Relaxed structures: Fm-3m BaS(100) on P3121 GeO2(10-11)

5 cells of BaS(100) on 3 of GeO2(10-11), with [01-3] along [1-10-1]; the film is strained by +3.5% and −0.9% in the plane and −0.2% along its normal. The learned potential PET-MAD placed the film on the substrate, for up to three pairs of terminations. DFT then relaxed up to 6 Å on each side of the interface, with the rest of the substrate held and the rest of the film rigid, and the same atoms of each slab alone.

The interface (30 Ba, 54 Ge, 108 O and 30 S atoms), relaxed in r2SCAN+rVV10:
222
Lattice="-7.3912 -7.081 0 7.3912 -7.081 0 0 0 51.2" pbc="T T F"
O 1.524 -12.235 6.856
O -0.94 -5.154 6.856
O 3.988 -5.154 6.856
O -0.445 -10.129 7.565
O -2.909 -3.048 7.565
O 2.019 -3.048 7.565
Ge 0.605 -11.501 8.006
Ge -1.859 -4.419 8.006
Ge 3.069 -4.419 8.006
O -2.608 -8.377 8.151
O 2.32 -8.377 8.151
O -0.144 -1.296 8.151
Ge -1.002 -8.905 8.603
Ge 3.925 -8.905 8.603
Ge 1.462 -1.824 8.603
O -5.106 -7.354 8.7
O -0.179 -7.354 8.7
O 4.749 -7.354 8.7
O -0.537 -12.542 9.011
Ge -3.435 -7.1 8.954
Ge 1.492 -7.1 8.954
Ge 6.42 -7.1 8.954
O -3 -5.461 9.011
O 1.927 -5.461 9.011
O 1.402 -10.815 9.492
O -1.062 -3.733 9.492
O 3.866 -3.734 9.492
O -1.032 -9.365 10.312
O 3.895 -9.365 10.312
O 1.431 -2.284 10.312
O -3.124 -7.446 10.908
O 1.803 -7.446 10.908
O 6.731 -7.446 10.908
Ge 1.156 -11.416 11.085
Ge -1.308 -4.335 11.085
Ge 3.62 -4.335 11.085
O -5.387 -5.863 11.384
O -0.46 -5.863 11.384
O 4.468 -5.863 11.384
Ge -2.12 -8.883 11.547
Ge 2.807 -8.883 11.547
Ge 0.343 -1.802 11.547
O -0.425 -11.698 11.771
O -2.889 -4.617 11.771
O 2.039 -4.617 11.771
Ge -3.773 -6.081 11.973
Ge 1.154 -6.081 11.973
Ge 6.082 -6.081 11.973
O -3.201 -10.109 12.117
O 1.726 -10.109 12.117
O -0.737 -3.028 12.117
O -1.168 -8.378 12.904
O 3.76 -8.378 12.904
O 1.296 -1.297 12.904
O -3.632 -6.617 13.615
O 1.296 -6.617 13.615
O 6.223 -6.617 13.615
O 1.726 -11.968 14.402
O -0.737 -4.887 14.402
O 4.19 -4.887 14.402
Ge -1.364 -8.863 14.576
Ge 3.564 -8.863 14.576
Ge 1.1 -1.782 14.576
O -0.559 -10.393 14.866
O -3.022 -3.312 14.866
O 1.905 -3.312 14.866
Ge -4.664 -6.212 14.962
Ge 0.264 -6.212 14.962
Ge 5.191 -6.212 14.962
O -3.022 -9.112 15.058
O 1.905 -9.112 15.058
O -0.559 -2.031 15.058
Ge 1.1 -10.642 15.347
Ge -1.364 -3.561 15.347
Ge 3.564 -3.561 15.347
O -5.665 -7.537 15.522
O -0.737 -7.537 15.522
O 4.19 -7.537 15.522
O -1.168 -12.887 16.309
O -3.632 -5.806 16.309
O 1.296 -5.806 16.309
O 1.296 -11.127 17.02
O -1.168 -4.046 17.02
O 3.76 -4.046 17.02
O -0.737 -9.396 17.807
O 4.19 -9.396 17.807
O 1.726 -2.315 17.807
Ge -3.827 -6.292 17.982
Ge 1.1 -6.292 17.982
Ge 6.027 -6.292 17.982
O -3.022 -7.822 18.271
O 1.905 -7.822 18.271
O -0.559 -0.74 18.271
Ge 0.264 -10.721 18.367
Ge -2.2 -3.64 18.367
Ge 2.727 -3.64 18.367
O -5.486 -6.54 18.463
O -0.559 -6.54 18.463
O 4.369 -6.54 18.463
Ge -6.291 -8.07 18.753
Ge -1.364 -8.07 18.753
Ge 3.564 -8.07 18.753
O -0.737 -12.047 18.927
O -3.201 -4.966 18.927
O 1.726 -4.966 18.927
O -3.632 -10.316 19.714
O 1.296 -10.316 19.714
O -1.168 -3.235 19.714
O -1.168 -8.555 20.425
O 3.76 -8.555 20.425
O 1.296 -1.474 20.425
O 1.835 -6.858 21.13
O 6.661 -6.844 21.129
O -3.285 -6.814 21.245
Ge 1.076 -10.764 21.385
Ge -1.357 -3.742 21.38
Ge 3.568 -3.73 21.386
O -0.532 -5.274 21.564
O 1.867 -12.286 21.705
Ge -2.252 -8.134 21.737
O 4.37 -5.26 21.678
O -0.59 -11.036 21.814
Ge 2.778 -8.175 21.813
Ge 0.242 -1.079 21.755
O -2.999 -3.993 21.907
O 1.914 -4 21.86
Ge 1.12 -5.553 22.038
Ge -1.344 -12.596 22.078
Ge -3.879 -5.479 22.208
O -3.199 -9.478 22.32
O -0.733 -2.412 22.325
O 1.731 -9.472 22.353
O -6.114 -7.736 23.097
O -1.276 -7.608 23.079
O 3.883 -7.936 23.156
O 1.282 -6.222 23.633
O 6.302 -6.077 23.701
O -3.825 -5.893 23.886
O -0.5 -4.268 24.575
O -2.893 -11.219 24.714
Ge -1.135 -8.137 24.714
O -0.102 -9.547 24.777
Ge -6.052 -8.216 24.757
Ge 3.909 -8.198 24.881
O 2.313 -2.555 24.972
Ge 0.619 -5.545 25.107
Ge 5.575 -5.464 25.175
Ge -4.43 -5.533 25.497
O -2.673 -2.588 25.454
O 2.053 -11.11 25.646
O -2.613 -8.492 25.598
O -0.146 -1.578 25.615
O 2.36 -8.349 25.709
O -0.438 -6.874 25.722
O 4.483 -6.772 25.696
Ge -3.574 -10.019 25.77
O -5.476 -6.946 25.822
Ge -1.022 -3.133 25.796
Ge 1.166 -9.661 25.963
O 1.832 -5.084 26.173
O -0.693 -12.084 26.333
O -3.094 -5.338 26.525
S -0.671 -3.987 27.821
S -3.598 -10.216 27.969
Ba -2.193 -7.114 27.982
Ba 2.66 -6.353 27.997
S 0.683 -9.113 28.063
Ba 3.741 -10.365 28.195
Ba 0.894 -1.34 28.245
Ba -0.637 -11.906 28.689
S 5.347 -7.614 28.748
S -5.107 -5.864 28.878
S -1.985 -7.391 31.487
S 2.291 -5.952 31.485
Ba -3.584 -10.203 31.627
S 3.826 -10.237 31.648
Ba 0.89 -8.821 31.645
Ba -0.601 -4.507 31.602
S 0.927 -1.77 31.618
Ba 5.283 -7.435 31.695
S -0.692 -11.558 31.788
Ba -4.969 -5.994 31.757
Ba -0.604 -11.632 34.824
S -3.56 -10.216 34.824
Ba 3.831 -10.216 34.824
S 0.875 -8.8 34.824
Ba -2.082 -7.384 34.824
S 5.309 -7.384 34.824
S -5.038 -5.967 34.824
Ba 2.353 -5.967 34.824
S -0.604 -4.551 34.824
Ba 0.875 -1.719 34.824
S -0.604 -11.632 38.01
Ba -3.56 -10.216 38.01
S 3.831 -10.216 38.01
Ba 0.875 -8.8 38.01
S -2.082 -7.384 38.01
Ba 5.309 -7.384 38.01
Ba -5.038 -5.967 38.01
S 2.353 -5.967 38.01
Ba -0.604 -4.551 38.01
S 0.875 -1.719 38.01
Ba -0.61 -11.628 41.204
S -3.559 -10.213 41.211
Ba 3.825 -10.212 41.204
S 0.875 -8.796 41.211
Ba -2.088 -7.38 41.204
S 5.31 -7.38 41.211
S -5.038 -5.964 41.211
Ba 2.347 -5.964 41.204
S -0.603 -4.548 41.211
Ba 0.869 -1.715 41.204
S -0.606 -11.634 44.322
Ba -3.563 -10.219 44.319
S 3.829 -10.218 44.322
Ba 0.871 -8.803 44.319
S -2.084 -7.386 44.322
Ba 5.306 -7.387 44.319
Ba -5.042 -5.97 44.319
S 2.35 -5.969 44.322
Ba -0.607 -4.554 44.319
S 0.872 -1.721 44.322

The strained slab of Fm-3m BaS(100) alone (30 Ba and 30 S atoms), relaxed in r2SCAN+rVV10:
60
Lattice="-7.3912 -7.081 0 7.3912 -7.081 0 0 0 30.24" pbc="T T F"
Ba -0.608 -11.614 7.214
S -3.564 -10.193 7.213
Ba 3.827 -10.194 7.211
S 0.866 -8.769 7.213
Ba -2.081 -7.363 7.213
S 5.305 -7.36 7.212
S -5.044 -5.941 7.216
Ba 2.348 -5.945 7.211
S -0.61 -4.525 7.213
Ba 0.873 -1.696 7.214
S -0.611 -11.602 10.327
Ba -3.565 -10.19 10.332
S 3.823 -10.185 10.326
Ba 0.871 -8.772 10.334
S -2.087 -7.354 10.327
Ba 5.306 -7.355 10.335
Ba -5.04 -5.94 10.333
S 2.347 -5.936 10.327
Ba -0.608 -4.523 10.332
S 0.869 -1.689 10.327
Ba -0.608 -11.603 13.531
S -3.565 -10.187 13.531
Ba 3.826 -10.187 13.531
S 0.87 -8.771 13.531
Ba -2.087 -7.354 13.531
S 5.305 -7.354 13.531
S -5.043 -5.938 13.531
Ba 2.348 -5.938 13.531
S -0.608 -4.522 13.531
Ba 0.87 -1.69 13.531
S -0.608 -11.603 16.717
Ba -3.565 -10.187 16.717
S 3.826 -10.187 16.717
Ba 0.87 -8.771 16.717
S -2.087 -7.354 16.717
Ba 5.305 -7.354 16.717
Ba -5.043 -5.938 16.717
S 2.348 -5.938 16.717
Ba -0.608 -4.522 16.717
S 0.87 -1.69 16.717
Ba -0.614 -11.599 19.912
S -3.564 -10.183 19.919
Ba 3.82 -10.183 19.912
S 0.871 -8.767 19.919
Ba -2.093 -7.351 19.912
S 5.305 -7.351 19.919
S -5.042 -5.935 19.919
Ba 2.342 -5.934 19.912
S -0.608 -4.519 19.919
Ba 0.864 -1.686 19.912
S -0.611 -11.605 23.029
Ba -3.568 -10.19 23.027
S 3.824 -10.189 23.029
Ba 0.867 -8.774 23.027
S -2.089 -7.356 23.029
Ba 5.301 -7.357 23.027
Ba -5.046 -5.941 23.027
S 2.346 -5.94 23.029
Ba -0.612 -4.525 23.027
S 0.867 -1.692 23.029
